Relaxed crystal structures

BaHgSe2 (Pmc21), relaxed in HSEsol:
{"group": "Pmc2_1", "cell": {"a": 4.355, "b": 14.772, "c": 7.575}, "sites": [["Ba", "2a", 0, 0.1007, 0], ["Ba", "2a", 0, 0.3906, 0.3208], ["Hg", "2b", 0.5, 0.1417, 0.5109], ["Hg", "2b", 0.5, 0.3514, 0.8372], ["Se", "2a", 0, 0.2249, 0.6206], ["Se", "2b", 0.5, 0.0168, 0.2756], ["Se", "2b", 0.5, 0.2607, 0.1086], ["Se", "2b", 0.5, 0.4705, 0.6109]]}

Ba2ZnSe3 (Pnma), relaxed in HSEsol:
{"group": "Pnma", "cell": {"a": 9.058, "b": 4.37, "c": 17.523}, "sites": [["Ba", "4c", 0.4187, 0.25, 0.7125], ["Ba", "4c", 0.25, 0.25, 0.4567], ["Zn", "4c", 0.3637, 0.25, 0.1354], ["Se", "4c", 0.3175, 0.25, 0.2734], ["Se", "4c", 0.1245, 0.25, 0.0712], ["Se", "4c", 0.0055, 0.25, 0.6013]]}

BaCu2SiSe4 (Ama2), relaxed in HSEsol:
{"group": "Ama2", "cell": {"a": 10.694, "b": 11.083, "c": 6.472}, "sites": [["Ba", "4a", 0, 0, 0], ["Cu", "8c", 0.1264, 0.2899, 0.9258], ["Si", "4b", 0.25, 0.1434, 0.4178], ["Se", "4b", 0.25, 0.954, 0.2806], ["Se", "4b", 0.25, 0.1231, 0.7653], ["Se", "8c", 0.0827, 0.2422, 0.2827]]}

Li2BaSiSe4 (Ama2), relaxed in HSEsol:
{"group": "Ama2", "cell": {"a": 10.971, "b": 11.204, "c": 6.542}, "sites": [["Ba", "4a", 0, 0, 0], ["Li", "8c", 0.1231, 0.2976, 0.9333], ["Si", "4b", 0.25, 0.1433, 0.4249], ["Se", "4b", 0.25, 0.9594, 0.2781], ["Se", "4b", 0.25, 0.1241, 0.7687], ["Se", "8c", 0.0849, 0.2377, 0.2955]]}

BaMg2BeSe4 (Ama2), relaxed in HSEsol:
{"group": "Ama2", "cell": {"a": 11.089, "b": 11.37, "c": 6.528}, "sites": [["Ba", "4a", 0, 0, 0], ["Mg", "8c", 0.1172, 0.2908, 0.9188], ["Be", "4b", 0.25, 0.1406, 0.4363], ["Se", "4b", 0.25, 0.9595, 0.2953], ["Se", "4b", 0.25, 0.1212, 0.775], ["Se", "8c", 0.0939, 0.2386, 0.2972]]}

LiBaBSe3 (P212121), relaxed in HSEsol:
{"group": "P2_12_12_1", "cell": {"a": 11.911, "b": 5.477, "c": 8.636}, "sites": [["Ba", "4a", 0.1988, 0.2922, 0.8243], ["Li", "4a", 0.5044, 0.4844, 0.5528], ["B", "4a", 0.4846, 0.0111, 0.6158], ["Se", "4a", 0.3495, 0.1882, 0.5219], ["Se", "4a", 0.5952, 0.242, 0.7433], ["Se", "4a", 0.5795, 0.8555, 0.4442]]}

Li2BaSiSe4 (P3121), relaxed in HSEsol:
{"group": "P3_121", "cell": {"a": 6.539, "c": 16.26}, "sites": [["Ba", "3a", 0.4502, 0, "1/3"], ["Si", "3b", 0.2807, 0, "5/6"], ["Li", "6c", 0.3215, 0.9179, 0.0902], ["Se", "6c", 0.0306, 0.4984, 0.0548], ["Se", "6c", 0.3251, 0.2415, 0.1733]]}

Li2BaSiSe4 (Ama2), relaxed in HSEsol:
{"group": "Ama2", "cell": {"a": 21.791, "b": 11.325, "c": 6.512}, "sites": [["Ba", "8c", 0.1264, 0.2766, 0.2775], ["Li", "8c", 0.0569, 0.1613, 0.7602], ["Li", "8c", 0.1861, 0.4571, 0.8628], ["Si", "4a", 0, 0, 0.2823], ["Si", "4b", 0.25, 0.1358, 0.8511], ["Se", "8c", 0.9952, 0.163, 0.0817], ["Se", "8c", 0.0828, 0.0154, 0.488], ["Se", "8c", 0.166, 0.2454, 0.777], ["Se", "4b", 0.25, 0.1147, 0.1985], ["Se", "4b", 0.25, 0.9548, 0.7037]]}
